Relaxed point defects in ScTaO4 (P2/c)

Each is one defect in a periodic cell, named by the atoms that it adds and removes. Nearby atoms may have rearranged, and its site needn't be the most stable one. Unless it was free, the lattice is the bulk crystal's, which may come from another functional.

F in place of one O atom (FO63Sc16Ta16, charge -1), loosely relaxed in r2SCAN:
96
Lattice="9.613 -5.6896 -0.0006 -9.613 -5.6896 0.0006 0.2522 -5.6896 -10.2183" pbc="T T T"
O -3.202 -14.819 -9.89
O 1.575 -14.819 -9.917
O -3.207 -9.127 -9.872
O 1.592 -9.135 -9.875
O 1.376 -12.061 -9.706
O -3.45 -12.025 -9.749
O 6.189 -12.025 -9.738
O 1.375 -6.321 -9.715
Sc 0.194 -16.033 -8.987
Sc 4.996 -10.329 -8.993
Ta -2.159 -7.511 -8.963
Ta 2.678 -13.251 -8.93
Ta -2.22 -13.195 -8.949
Sc -4.626 -10.356 -8.941
Sc 0.233 -10.397 -8.949
Ta 2.624 -7.52 -8.941
O -0.953 -12.021 -8.157
O 3.885 -12.004 -8.179
O -0.907 -6.331 -8.152
O -5.761 -12.017 -8.136
O -1.136 -14.802 -7.987
O -5.963 -9.108 -8.048
O -1.133 -9.13 -8
O 3.64 -9.121 -7.994
O 1.549 -13.621 -7.301
O 6.146 -10.653 -7.253
O -3.221 -7.914 -7.341
O 1.537 -7.903 -7.321
O 6.335 -7.895 -7.33
O -3.504 -10.709 -7.188
O 1.309 -10.717 -7.182
F 1.302 -4.994 -7.178
Sc -4.54 -6.593 -6.457
Sc 0.14 -12.386 -6.4
Ta -2.238 -9.548 -6.407
Ta 2.559 -9.537 -6.386
Ta 7.378 -9.513 -6.377
Sc 0.121 -6.734 -6.365
Sc 4.932 -6.651 -6.379
Ta -6.948 -9.251 -6.161
O -5.809 -10.677 -5.559
O -0.999 -10.736 -5.606
O 3.834 -10.695 -5.626
O -1.009 -5.058 -5.622
O -5.721 -7.837 -5.456
O -1.202 -7.954 -5.436
O 3.573 -7.914 -5.447
O 8.377 -7.921 -5.44
O -3.294 -9.169 -4.775
O 1.474 -9.154 -4.777
O 6.279 -9.15 -4.773
O 1.245 -12.064 -4.666
O 1.308 -3.565 -4.684
O 1.223 -6.379 -4.642
O 6.047 -6.353 -4.623
O -3.481 -6.32 -4.648
Ta -7.133 -7.671 -3.99
Sc 4.854 -10.455 -3.814
Sc -4.7 -10.378 -3.826
Sc 0.105 -10.423 -3.849
Ta -2.325 -7.557 -3.83
Ta 2.496 -7.526 -3.837
Ta 7.278 -7.547 -3.819
Sc 0.017 -4.762 -3.79
O -5.84 -6.361 -3.058
O -1.059 -12.065 -3.04
O -1.071 -6.416 -2.992
O 3.744 -6.35 -3.042
O -6.098 -9.167 -2.907
O -1.275 -9.179 -2.882
O 3.512 -9.139 -2.897
O -1.318 -3.468 -2.872
O -3.41 -7.959 -2.236
O 1.406 -7.937 -2.232
O 6.203 -7.93 -2.205
O 1.434 -2.244 -2.161
O 1.171 -10.731 -2.079
O -3.634 -5.043 -2.058
O 6.001 -5.048 -2.063
O 1.17 -5.066 -2.05
Ta 2.424 -9.551 -1.299
Ta -2.365 -9.545 -1.285
Sc -4.845 -6.703 -1.336
Sc 4.824 -6.676 -1.274
Ta -2.391 -3.87 -1.261
Ta 2.389 -3.824 -1.306
Sc 0.069 -1.035 -1.296
Sc 0.052 -6.73 -1.234
O -1.125 -10.736 -0.474
O -5.954 -5.034 -0.479
O -1.131 -5.049 -0.48
O 3.676 -5.017 -0.51
O 3.454 -7.931 -0.354
O -1.355 -7.945 -0.327
O 3.477 -2.26 -0.297
O -1.336 -2.25 -0.337

F in place of one O atom (FO63Sc16Ta16, charge -3), loosely relaxed in r2SCAN:
96
Lattice="9.613 -5.6896 -0.0006 -9.613 -5.6896 0.0006 0.2522 -5.6896 -10.2183" pbc="T T T"
O -3.234 -14.819 -9.877
O -3.193 -9.165 -9.908
O 1.605 -9.148 -9.888
O 6.265 -12.014 -9.764
O -3.445 -12.025 -9.716
O 1.333 -12.023 -9.653
O 1.315 -6.376 -9.688
F 1.281 -15.058 -9.648
Ta 2.634 -13.426 -9.164
Sc 0.234 -10.44 -8.975
Sc -4.679 -10.341 -8.995
Ta -2.226 -7.611 -8.968
Ta 2.612 -7.532 -8.951
Ta -2.228 -13.225 -8.924
Sc 4.983 -10.472 -8.93
Sc 9.599 -10.597 -8.796
O 3.946 -12.09 -8.231
O -5.767 -12.027 -8.159
O -0.968 -12.059 -8.124
O -1.225 -14.866 -7.969
O -6.003 -9.155 -7.964
O -1.168 -9.196 -7.99
O 3.639 -9.143 -8.032
O -0.994 -6.481 -8.029
O -3.303 -7.971 -7.355
O 1.505 -13.651 -7.282
O 1.531 -7.944 -7.345
O 6.314 -7.926 -7.307
O -3.506 -10.715 -7.191
O 1.296 -10.718 -7.178
O 6.096 -10.731 -7.161
O 1.24 -5.088 -7.134
Sc -4.723 -6.73 -6.467
Sc 0.192 -12.382 -6.4
Ta -2.233 -9.571 -6.379
Ta 2.564 -9.555 -6.419
Ta -7.156 -9.499 -6.406
Sc 4.95 -6.629 -6.407
Ta 7.332 -9.562 -6.344
Sc 0.192 -6.775 -6.293
O -5.829 -10.687 -5.628
O -0.994 -10.723 -5.558
O 3.796 -10.735 -5.606
O -1.019 -5.049 -5.569
O 3.609 -7.93 -5.51
O 8.394 -7.93 -5.464
O -6.038 -7.94 -5.407
O -1.235 -7.948 -5.426
O -3.336 -9.113 -4.782
O 1.474 -9.106 -4.847
O 6.271 -9.117 -4.754
O -3.568 -6.335 -4.651
O 6.074 -6.316 -4.652
O 1.443 -3.439 -4.734
O 1.258 -12.003 -4.621
O 1.285 -6.342 -4.618
Sc -4.75 -10.304 -3.901
Ta 7.337 -7.482 -3.862
Sc 4.868 -10.363 -3.83
Sc 0.174 -10.301 -3.753
Ta 2.597 -7.553 -3.842
Ta -7.124 -7.505 -3.825
Ta -2.334 -7.491 -3.818
Sc 0.114 -4.747 -3.808
O -1.037 -12.003 -3.055
O 3.794 -6.27 -3.11
O -1.051 -6.351 -3.034
O -5.87 -6.327 -3.05
O -6.094 -9.105 -2.888
O -1.289 -9.106 -2.864
O 3.572 -9.075 -2.949
O -1.251 -3.443 -2.921
O 1.369 -7.94 -2.374
O 6.289 -7.889 -2.25
O -3.402 -7.867 -2.205
O 6.018 -4.925 -2.158
O 1.409 -2.22 -2.21
O -3.601 -4.996 -2.095
O 1.222 -5.047 -2.058
O 1.115 -10.642 -1.993
Sc 4.955 -6.577 -1.378
Ta -2.373 -9.484 -1.261
Sc -4.82 -6.594 -1.256
Ta -2.318 -3.839 -1.311
Ta 2.438 -3.829 -1.279
Sc 0.079 -0.887 -1.3
Sc 0.161 -6.768 -1.206
Ta 2.445 -9.246 -1.127
O 3.692 -7.741 -0.499
O -5.915 -5.004 -0.513
O -1.114 -5.044 -0.52
O 3.73 -4.964 -0.527
O -1.207 -10.741 -0.443
O -6.175 -7.889 -0.344
O -1.348 -7.926 -0.298
O -1.325 -2.247 -0.336

F in place of one O atom (FO63Sc16Ta16, charge -2, atomic moments summing to 0.8 μB), loosely relaxed in r2SCAN:
96
Lattice="9.613 -5.6896 -0.0006 -9.613 -5.6896 0.0006 0.2522 -5.6896 -10.2183" pbc="T T T"
O -3.229 -14.818 -9.88
O -3.184 -9.167 -9.901
O 1.607 -9.155 -9.885
O 6.261 -12.011 -9.758
F 1.292 -15.04 -9.676
O 1.333 -12.063 -9.709
O -3.44 -12.028 -9.723
O 1.321 -6.373 -9.689
Ta 2.639 -13.389 -9.15
Sc -4.609 -10.365 -8.954
Sc 0.232 -10.432 -8.968
Ta -2.222 -7.602 -8.966
Ta -2.217 -13.227 -8.924
Sc 4.987 -10.451 -8.935
Ta 2.616 -7.532 -8.946
Sc 9.605 -10.591 -8.807
O 3.93 -12.092 -8.239
O -5.752 -12.039 -8.153
O -0.954 -12.059 -8.132
O -1.217 -14.861 -7.973
O -6.022 -9.182 -8.029
O -1.16 -9.195 -7.99
O 3.638 -9.144 -8.018
O -0.991 -6.472 -8.033
O -3.307 -7.978 -7.358
O 1.533 -13.635 -7.305
O 1.531 -7.941 -7.339
O 6.318 -7.929 -7.312
O -3.493 -10.731 -7.178
O 1.304 -10.726 -7.19
O 6.094 -10.729 -7.167
O 1.248 -5.08 -7.14
Sc -4.711 -6.719 -6.461
Sc 0.195 -12.388 -6.398
Ta -2.224 -9.567 -6.375
Ta 2.555 -9.552 -6.409
Ta -7.143 -9.506 -6.417
Sc 4.95 -6.653 -6.395
Ta 7.331 -9.557 -6.348
Sc 0.187 -6.769 -6.297
O -5.825 -10.689 -5.636
O -0.988 -10.727 -5.562
O 3.793 -10.733 -5.605
O -1.017 -5.047 -5.577
O 3.6 -7.931 -5.481
O 8.396 -7.931 -5.462
O -6.029 -7.941 -5.423
O -1.239 -7.945 -5.428
O -8.164 -9.124 -4.761
O -3.336 -9.116 -4.781
O 1.465 -9.106 -4.83
O 6.268 -9.116 -4.758
O -3.577 -6.332 -4.651
O 1.263 -12.006 -4.624
O 1.275 -6.34 -4.609
O 6.068 -6.318 -4.644
Sc -4.748 -10.314 -3.897
Ta 7.337 -7.483 -3.861
Sc 4.866 -10.357 -3.832
Sc 0.162 -10.314 -3.759
Ta -7.114 -7.505 -3.832
Ta -2.345 -7.497 -3.825
Ta 2.573 -7.544 -3.829
Sc 0.108 -4.719 -3.825
O -1.038 -12.003 -3.05
O 3.781 -6.281 -3.092
O -5.873 -6.322 -3.039
O -1.069 -6.333 -3.046
O -6.096 -9.11 -2.895
O -1.286 -9.097 -2.865
O 3.546 -9.089 -2.925
O -1.258 -3.438 -2.919
O 1.38 -7.914 -2.305
O -3.408 -7.867 -2.207
O 6.281 -7.892 -2.247
O 6.016 -4.936 -2.153
O 1.411 -2.22 -2.222
O -3.618 -4.992 -2.086
O 1.2 -5.033 -2.065
O 1.136 -10.636 -1.997
Sc 4.951 -6.583 -1.363
Ta -2.374 -9.492 -1.266
Sc 0.076 -6.722 -1.259
Sc -4.817 -6.604 -1.258
Ta -2.329 -3.832 -1.312
Ta 2.434 -3.829 -1.283
Sc 0.083 -0.897 -1.299
Ta 2.462 -9.282 -1.129
O 3.723 -7.788 -0.455
O -5.929 -4.987 -0.458
O -1.119 -5.038 -0.512
O 3.719 -4.976 -0.524
O -1.198 -10.738 -0.448
O -6.176 -7.89 -0.345
O -1.352 -7.921 -0.309
O -1.327 -2.244 -0.337

F in place of one O atom (FO63Sc16Ta16, atomic moments summing to 0.8 μB), loosely relaxed in r2SCAN:
96
Lattice="9.613 -5.6896 -0.0006 -9.613 -5.6896 0.0006 0.2522 -5.6896 -10.2183" pbc="T T T"
O -3.201 -14.817 -9.887
O -3.221 -9.119 -9.902
O 1.601 -9.143 -9.896
F 1.535 -14.893 -9.825
O 1.369 -12.07 -9.728
O -3.426 -12.029 -9.733
O 6.17 -12.031 -9.713
O 1.361 -6.344 -9.74
Sc -4.608 -10.38 -8.968
Sc 0.133 -16.172 -8.894
Ta -2.173 -13.2 -8.939
Ta 2.67 -13.155 -8.888
Sc 0.235 -10.363 -8.917
Sc 5.048 -10.328 -8.935
Ta -2.197 -7.55 -8.945
Ta 2.616 -7.523 -8.947
O -5.756 -12.03 -8.147
O -0.924 -12.029 -8.138
O 3.879 -11.985 -8.13
O -0.949 -6.371 -8.116
O -1.151 -14.828 -7.999
O -1.174 -9.15 -7.998
O -5.996 -9.123 -8.03
O 3.653 -9.126 -7.998
O 1.512 -7.951 -7.364
O 1.538 -13.614 -7.349
O -3.285 -7.948 -7.334
O 6.346 -7.934 -7.344
O -3.503 -10.733 -7.189
O 1.33 -10.723 -7.174
O 6.131 -10.721 -7.183
O 1.309 -5.044 -7.192
Sc 0.168 -12.374 -6.378
Ta -7.06 -9.553 -6.393
Ta -2.261 -9.561 -6.386
Ta 2.586 -9.521 -6.37
Ta 7.382 -9.538 -6.387
Sc -4.623 -6.699 -6.373
Sc 4.949 -6.705 -6.394
Sc 0.184 -6.73 -6.34
O -5.801 -10.714 -5.6
O -1 -10.735 -5.593
O 3.831 -10.727 -5.607
O -0.989 -5.038 -5.601
O -6.025 -7.928 -5.459
O 3.545 -7.901 -5.487
O -1.217 -7.955 -5.43
O 8.397 -7.925 -5.444
O -8.142 -9.124 -4.8
O -3.34 -9.15 -4.778
O 1.468 -9.134 -4.774
O 6.292 -9.131 -4.788
O 1.258 -12.025 -4.621
O -3.532 -6.364 -4.648
O 1.254 -6.323 -4.629
O 6.052 -6.347 -4.63
Sc 4.973 -10.424 -3.866
Sc -4.715 -10.39 -3.831
Sc 0.094 -10.369 -3.838
Ta -7.104 -7.526 -3.841
Ta -2.296 -7.547 -3.821
Ta 2.494 -7.547 -3.781
Ta 7.304 -7.521 -3.834
Sc 0.111 -4.693 -3.846
O -5.847 -6.357 -3.051
O -1.059 -12.027 -3.042
O 3.595 -9.192 -3.012
O 3.757 -6.355 -3.016
O -1.069 -6.335 -3.046
O -6.094 -9.148 -2.896
O -1.293 -9.145 -2.886
O -1.279 -3.442 -2.888
O -3.398 -7.93 -2.216
O 1.331 -7.923 -2.197
O 6.217 -7.919 -2.222
O 1.422 -2.236 -2.231
O 1.183 -10.7 -2.074
O -3.599 -5.038 -2.071
O 1.184 -5.025 -2.067
O 5.987 -5.039 -2.057
Ta 2.51 -9.495 -1.442
Ta -2.376 -9.536 -1.275
Sc -4.792 -6.667 -1.266
Sc 0.009 -6.661 -1.273
Sc 4.841 -6.685 -1.258
Ta 2.442 -3.851 -1.279
Ta -2.361 -3.843 -1.284
Sc 0.047 -0.992 -1.294
O -1.132 -10.727 -0.478
O -5.924 -5.018 -0.476
O -1.125 -5.016 -0.459
O 3.682 -5.039 -0.466
O 3.382 -7.952 -0.328
O -1.339 -7.932 -0.326
O -1.346 -2.226 -0.33
O 3.461 -2.246 -0.331

F in place of one O atom (FO159Sc40Ta40, charge +1), relaxed in r2SCAN:
240
Lattice="-14.5455 0 5.11 -9.4869 11.3792 -5.1086 -9.4869 -11.3792 -5.1086" pbc="T T T"
Sc -19.053 1.022 -9.014
Ta -16.603 -1.829 -8.942
O -20.133 -0.646 -8.134
O -15.367 -0.641 -8.135
O -15.581 -3.433 -7.989
O -20.37 2.237 -7.998
O -15.568 2.236 -7.987
O -17.688 -2.212 -7.324
O -17.686 3.421 -7.335
O -22.713 0.65 -7.182
F -17.891 0.682 -7.181
Sc -14.27 -6.693 -6.388
Ta -21.482 -3.869 -6.383
Ta -11.859 -3.859 -6.383
Ta -16.666 -3.848 -6.383
Sc -23.877 -1.009 -6.385
Sc -14.254 -1.017 -6.388
Ta -21.464 1.829 -6.389
Ta -11.861 1.836 -6.381
Sc -19.076 4.681 -6.391
Sc -14.209 4.739 -6.399
Sc -19.118 -1.087 -6.348
Ta -16.523 1.996 -6.304
O -20.228 -5.04 -5.586
O -15.42 -5.03 -5.589
O -10.611 -5.041 -5.589
O -20.186 0.646 -5.624
O -29.831 0.651 -5.586
O -25.027 0.651 -5.589
O -15.416 0.667 -5.588
O -10.614 0.656 -5.585
O -15.409 6.342 -5.59
O -10.609 6.346 -5.59
O -15.64 -7.931 -5.437
O -10.828 -7.942 -5.437
O -20.452 -2.263 -5.417
O -25.253 -2.247 -5.436
O -15.638 -2.237 -5.433
O -10.835 -2.245 -5.435
O -25.249 3.443 -5.434
O -20.439 3.437 -5.439
O -10.839 3.448 -5.433
O -15.604 3.461 -5.423
O -10.825 9.14 -5.429
O -12.946 -9.135 -4.783
O -22.566 -3.447 -4.778
O -17.764 -3.43 -4.785
O -12.948 -3.445 -4.78
O -27.364 2.241 -4.779
O -22.547 2.231 -4.782
O -12.955 2.243 -4.777
O -17.749 2.259 -4.787
O -12.936 7.943 -4.772
O -17.969 -0.643 -4.659
O -17.976 -6.337 -4.624
O -13.17 -6.342 -4.63
O -27.591 -0.658 -4.625
O -22.782 -0.654 -4.626
O -13.173 -0.652 -4.624
O -32.405 -0.633 -4.605
O -22.781 5.029 -4.629
O -17.971 5.029 -4.627
O -13.167 5.046 -4.621
Sc -14.326 -10.371 -3.83
Ta -16.727 -7.521 -3.831
Ta -11.922 -7.521 -3.836
Sc -23.944 -4.682 -3.831
Sc -19.134 -4.678 -3.828
Sc -14.325 -4.678 -3.829
Sc -9.522 -4.676 -3.83
Ta -26.337 -1.836 -3.83
Ta -21.554 -1.838 -3.81
Ta -16.729 -1.825 -3.832
Ta -11.921 -1.834 -3.829
Ta -7.115 -1.834 -3.832
Sc -28.727 0.993 -3.836
Sc -23.94 1.01 -3.829
Sc -19.135 1.001 -3.841
Sc -14.303 0.997 -3.804
Sc -9.516 1.01 -3.827
Ta -26.339 3.855 -3.832
Ta -21.53 3.852 -3.832
Ta -16.763 3.87 -3.764
Ta -11.922 3.855 -3.825
Ta -7.119 3.858 -3.829
Sc -19.135 6.706 -3.831
Sc -14.324 6.711 -3.833
Sc -9.52 6.698 -3.829
Ta -16.726 9.544 -3.831
Ta -11.913 9.554 -3.821
O -5.865 -6.353 -3.03
O -25.096 -6.344 -3.038
O -20.283 -6.343 -3.031
O -15.476 -6.341 -3.037
O -10.669 -6.346 -3.039
O -25.093 -0.652 -3.034
O -20.285 -0.655 -3.048
O -10.674 -0.652 -3.034
O -5.866 -0.656 -3.035
O -15.477 -0.648 -3.033
O -25.092 5.035 -3.034
O -20.283 5.036 -3.039
O -15.486 5.039 -3.031
O -10.675 5.038 -3.031
O -5.871 5.043 -3.037
O -15.476 10.724 -3.036
O -20.508 -9.138 -2.879
O -15.7 -9.135 -2.882
O -25.317 -3.447 -2.88
O -20.518 -3.449 -2.875
O -15.708 -3.441 -2.888
O -10.897 -3.447 -2.882
O -6.089 -3.45 -2.883
O -25.319 2.242 -2.878
O -20.505 2.238 -2.885
O -15.719 2.244 -2.888
O -10.899 2.244 -2.879
O -6.091 2.244 -2.884
O -20.511 7.932 -2.879
O -15.701 7.931 -2.881
O -10.887 7.943 -2.864
O -22.62 -7.936 -2.217
O -17.813 -7.934 -2.224
O -12.999 -7.941 -2.227
O -27.431 -2.244 -2.224
O -22.632 -2.246 -2.213
O -17.818 -2.238 -2.231
O -13.009 -2.25 -2.224
O -8.202 -2.249 -2.224
O -22.62 3.445 -2.23
O -13.014 3.442 -2.223
O -8.205 3.447 -2.223
O -27.431 3.452 -2.221
O -17.828 3.458 -2.203
O -17.815 9.131 -2.227
O -13.001 9.139 -2.218
O -18.037 -10.73 -2.07
O -27.655 -5.037 -2.069
O -22.852 -5.039 -2.071
O -18.042 -5.034 -2.07
O -13.232 -5.042 -2.073
O -8.424 -5.049 -2.073
O -13.231 0.647 -2.059
O -27.656 0.655 -2.065
O -22.847 0.651 -2.072
O -18.039 0.654 -2.083
O -8.426 0.651 -2.07
O -22.847 6.341 -2.071
O -18.039 6.337 -2.076
O -13.24 6.336 -2.075
O -27.646 6.358 -2.079
O -8.43 6.354 -2.069
Ta -21.592 -9.551 -1.277
Ta -16.788 -9.548 -1.278
Sc -24.006 -6.698 -1.283
Sc -19.187 -6.7 -1.276
Sc -14.386 -6.702 -1.281
Ta -21.601 -3.867 -1.269
Ta -16.789 -3.856 -1.277
Ta -11.984 -3.862 -1.276
Ta -7.179 -3.86 -1.279
Sc -24.009 -1.003 -1.269
Sc -19.198 -1.011 -1.278
Sc -14.382 -1.022 -1.27
Sc -9.58 -1.01 -1.277
Sc -4.776 -1.01 -1.274
Ta -21.598 1.832 -1.278
Ta -16.787 1.813 -1.265
Ta -11.98 1.834 -1.268
Ta -7.177 1.832 -1.275
Sc -24.001 4.679 -1.275
Sc -19.22 4.702 -1.262
Sc -14.383 4.676 -1.267
Sc -9.579 4.683 -1.272
Ta -26.391 7.538 -1.271
Ta -21.605 7.526 -1.276
Ta -16.792 7.519 -1.277
Sc -19.191 10.366 -1.281
O -20.353 -5.048 -0.477
O -15.542 -5.039 -0.484
O -10.733 -5.044 -0.482
O -20.35 0.649 -0.486
O -15.539 0.643 -0.475
O -10.733 0.652 -0.478
O -5.926 0.652 -0.481
O -1.131 0.651 -0.494
O -15.543 6.337 -0.483
O -20.354 6.353 -0.472
O -20.574 -7.934 -0.324
O -20.574 -2.248 -0.329
O -15.766 -2.245 -0.328
O -10.958 -2.248 -0.328
O -6.152 -2.249 -0.329
O -20.576 3.447 -0.326
O -15.771 3.44 -0.336
O -10.96 3.447 -0.324
O -20.577 9.143 -0.327
O -22.68 -9.142 0.344
O -8.264 -3.451 0.328
O -22.686 -3.45 0.334
O -17.878 -3.442 0.329
O -13.071 -3.449 0.33
O -22.687 2.244 0.327
O -17.879 2.237 0.328
O -13.072 2.244 0.335
O -8.264 2.245 0.33
O -22.691 7.944 0.333
O -17.879 7.932 0.328
O -22.912 -6.342 0.481
O -18.104 -6.343 0.487
O -22.91 -0.653 0.485
O -13.296 -0.654 0.487
O -8.488 -0.656 0.482
O -3.673 -0.65 0.485
O -18.102 -0.65 0.477
O -22.913 5.039 0.485
O -18.109 5.04 0.484
O -13.297 5.037 0.485
Ta -21.664 -7.514 1.264
Sc -19.258 -4.672 1.265
Sc -14.451 -4.685 1.276
Ta -16.854 -1.828 1.277
Ta -12.043 -1.834 1.276
Sc -19.268 1.005 1.274
Sc -14.446 1.007 1.284
Sc -9.638 1.007 1.278
Ta -16.857 3.859 1.269
Ta -12.047 3.858 1.283
Sc -19.257 6.707 1.285
O -15.603 -0.651 2.077
O -10.797 -0.653 2.073
O -15.822 -3.44 2.229
O -15.833 2.246 2.223
O -17.935 -2.236 2.887
O -13.133 -2.244 2.883
O -17.945 3.448 2.88
O -18.172 0.654 3.033
O -13.36 0.65 3.047
Sc -14.505 -1.019 3.826
Ta -16.935 1.845 3.818

One interstitial H atom (HO64Sc16Ta16, charge -1), loosely relaxed in r2SCAN:
97
Lattice="9.613 -5.6896 -0.0006 -9.613 -5.6896 0.0006 0.2522 -5.6896 -10.2183" pbc="T T T"
O -3.184 -14.836 -9.877
O 1.611 -14.836 -9.876
O -3.21 -9.147 -9.861
O 1.603 -9.143 -9.904
O 1.382 -12.035 -9.753
O 1.414 -6.347 -9.76
O -3.412 -12.055 -9.736
O 6.174 -12.028 -9.725
Ta 2.666 -7.52 -8.962
Sc 0.224 -16.059 -8.884
Ta -2.149 -13.239 -8.916
Ta 2.627 -13.219 -8.941
Sc -4.568 -10.42 -8.906
Sc 0.24 -10.376 -8.923
Sc 5.051 -10.368 -8.92
Ta -2.197 -7.531 -8.932
O -0.884 -6.398 -8.214
O -5.682 -12.087 -8.113
O -0.911 -12.03 -8.134
O 3.877 -12.032 -8.145
O -1.141 -14.81 -7.964
O -1.157 -9.152 -7.981
O 3.668 -9.158 -7.99
O -5.926 -9.125 -7.994
O 1.542 -8.002 -7.401
O 1.54 -13.644 -7.343
O -3.262 -7.932 -7.312
O 6.387 -7.947 -7.32
O 1.487 -5.114 -7.272
O -3.475 -10.751 -7.159
O 1.321 -10.761 -7.171
O 6.134 -10.72 -7.129
Sc 0.162 -12.421 -6.372
Ta -7.022 -9.571 -6.388
Ta -2.239 -9.556 -6.378
Ta 2.558 -9.547 -6.393
Sc 0.21 -6.767 -6.428
Sc -4.646 -6.689 -6.381
Sc 5.023 -6.784 -6.305
Ta 7.376 -9.563 -6.249
O -0.7 -5.06 -5.975
O -5.771 -10.734 -5.58
O -0.987 -10.735 -5.589
O 3.806 -10.719 -5.584
O 3.503 -7.898 -5.464
O -6.008 -7.927 -5.431
O -1.216 -7.936 -5.435
O 8.397 -7.944 -5.364
O 6.001 -8.832 -4.861
O -8.142 -9.137 -4.813
O -3.344 -9.111 -4.785
O 1.452 -9.133 -4.792
O 1.243 -12.035 -4.62
O -3.555 -6.319 -4.627
O 1.221 -6.34 -4.628
O 6.101 -6.218 -4.59
H -2.001 -4.411 -4.569
Sc -0.098 -4.654 -4.022
Sc 0.094 -10.371 -3.827
Sc -4.716 -10.338 -3.826
Sc 4.914 -10.305 -3.85
Ta -7.106 -7.526 -3.833
Ta -2.324 -7.532 -3.842
Ta 2.463 -7.502 -3.83
Ta 7.262 -7.481 -3.786
O -1.091 -6.31 -3.077
O -1.079 -11.987 -3.015
O -5.866 -6.327 -3.047
O 3.735 -6.331 -3.045
O -6.101 -9.124 -2.89
O -1.281 -9.121 -2.887
O 3.505 -9.129 -2.888
O -1.273 -3.344 -2.795
O -3.396 -7.922 -2.224
O 1.391 -7.924 -2.22
O 6.186 -7.897 -2.192
O 1.423 -2.215 -2.215
O 1.188 -10.717 -2.07
O -3.617 -4.999 -2.09
O 1.143 -5.004 -2.127
O 5.988 -5.009 -2.053
Ta -2.35 -9.535 -1.264
Ta 2.437 -9.543 -1.268
Sc -4.766 -6.676 -1.284
Sc 4.809 -6.653 -1.267
Sc 0.025 -6.643 -1.314
Ta 2.39 -3.867 -1.306
Ta -2.363 -3.838 -1.254
Sc 0.03 -1.003 -1.263
O -1.103 -10.709 -0.466
O -5.921 -5.03 -0.468
O -1.126 -5.03 -0.462
O 3.669 -5.016 -0.476
O -6.134 -7.93 -0.341
O -1.333 -7.918 -0.34
O 3.451 -7.919 -0.341
O -1.358 -2.236 -0.317

One interstitial H atom (HO64Sc16Ta16, charge -3), loosely relaxed in r2SCAN:
97
Lattice="9.613 -5.6896 -0.0006 -9.613 -5.6896 0.0006 0.2522 -5.6896 -10.2183" pbc="T T T"
O 1.598 -14.854 -9.876
O -3.174 -14.837 -9.934
O -3.227 -9.147 -9.869
O 1.615 -9.147 -9.932
O 1.37 -6.392 -9.776
O -3.415 -12.064 -9.748
O 1.38 -12.034 -9.748
O 6.161 -12.011 -9.69
Sc 0.206 -16.138 -8.975
Ta -2.13 -13.233 -8.981
Sc 0.18 -10.319 -9.001
Ta 2.624 -13.221 -8.945
Sc -4.555 -10.435 -8.918
Sc 5.068 -10.316 -8.904
Ta -2.234 -7.553 -8.922
Ta 2.637 -7.52 -8.946
O -0.907 -12.025 -8.19
O -0.937 -6.386 -8.153
O -5.715 -12.083 -8.116
O 3.873 -12.034 -8.146
O -1.145 -14.854 -8.022
O -5.952 -9.161 -8.014
O -1.184 -9.155 -7.957
O 3.642 -9.149 -7.967
O 6.352 -7.974 -7.464
O 1.508 -7.96 -7.373
O 1.556 -13.63 -7.338
O -3.304 -7.953 -7.294
O 1.304 -10.708 -7.22
O 6.142 -10.714 -7.168
O 1.367 -5.067 -7.229
O -3.474 -10.78 -7.149
Sc 0.182 -12.357 -6.424
Ta -7.019 -9.582 -6.397
Ta -2.264 -9.566 -6.366
Ta 2.528 -9.542 -6.36
Sc 0.171 -6.708 -6.398
Sc -4.632 -6.621 -6.389
Ta 7.402 -9.483 -6.317
Sc 5.075 -6.886 -6.261
O -0.888 -5.054 -5.735
O -1.248 -13.515 -5.599
O -5.784 -10.76 -5.607
O -0.971 -10.701 -5.61
O 3.801 -10.697 -5.575
O -5.98 -7.94 -5.479
O 3.438 -7.876 -5.461
O -1.228 -7.91 -5.442
O 5.872 -8.805 -5.126
O 1.429 -9.158 -4.755
O -8.119 -9.145 -4.8
O -3.34 -9.109 -4.76
O 1.293 -12.057 -4.657
O 6.078 -6.369 -4.557
O -3.498 -6.256 -4.638
O 1.201 -6.328 -4.597
H -2.128 -3.984 -4.116
Sc -4.649 -10.483 -3.87
Ta -7.035 -7.52 -3.863
Sc -0.008 -4.589 -3.874
Sc 0.04 -10.488 -3.799
Sc 5.032 -10.261 -3.814
Ta 7.297 -7.883 -3.815
Ta -2.304 -7.509 -3.841
Ta 2.432 -7.521 -3.811
O -1.073 -12.064 -3.098
O -5.807 -6.322 -3.088
O -1.1 -6.258 -3.055
O 3.707 -6.361 -3.016
O -6.037 -9.15 -2.92
O -1.269 -9.113 -2.915
O 3.519 -9.137 -2.876
O -0.861 -3.138 -2.568
O -3.373 -7.903 -2.236
O 1.373 -7.939 -2.197
O 1.566 -2.181 -2.214
O 1.18 -10.757 -2.065
O 1.21 -5.008 -2.114
O 5.968 -4.994 -2.057
O 6.266 -7.759 -2.042
O -3.684 -5.055 -1.983
Ta -2.399 -3.766 -1.391
Sc -0.061 -1.19 -1.398
Ta -2.342 -9.562 -1.307
Ta 2.414 -9.573 -1.279
Sc -4.771 -6.688 -1.294
Sc 0.016 -6.609 -1.288
Ta 2.47 -3.844 -1.317
Sc 4.813 -6.652 -1.237
O -1.132 -10.776 -0.522
O -5.959 -5.055 -0.456
O -1.131 -5.027 -0.512
O 3.695 -5.004 -0.45
O -1.301 -7.954 -0.376
O 3.441 -7.933 -0.334
O 3.503 -2.259 -0.308
O -1.338 -2.282 -0.21
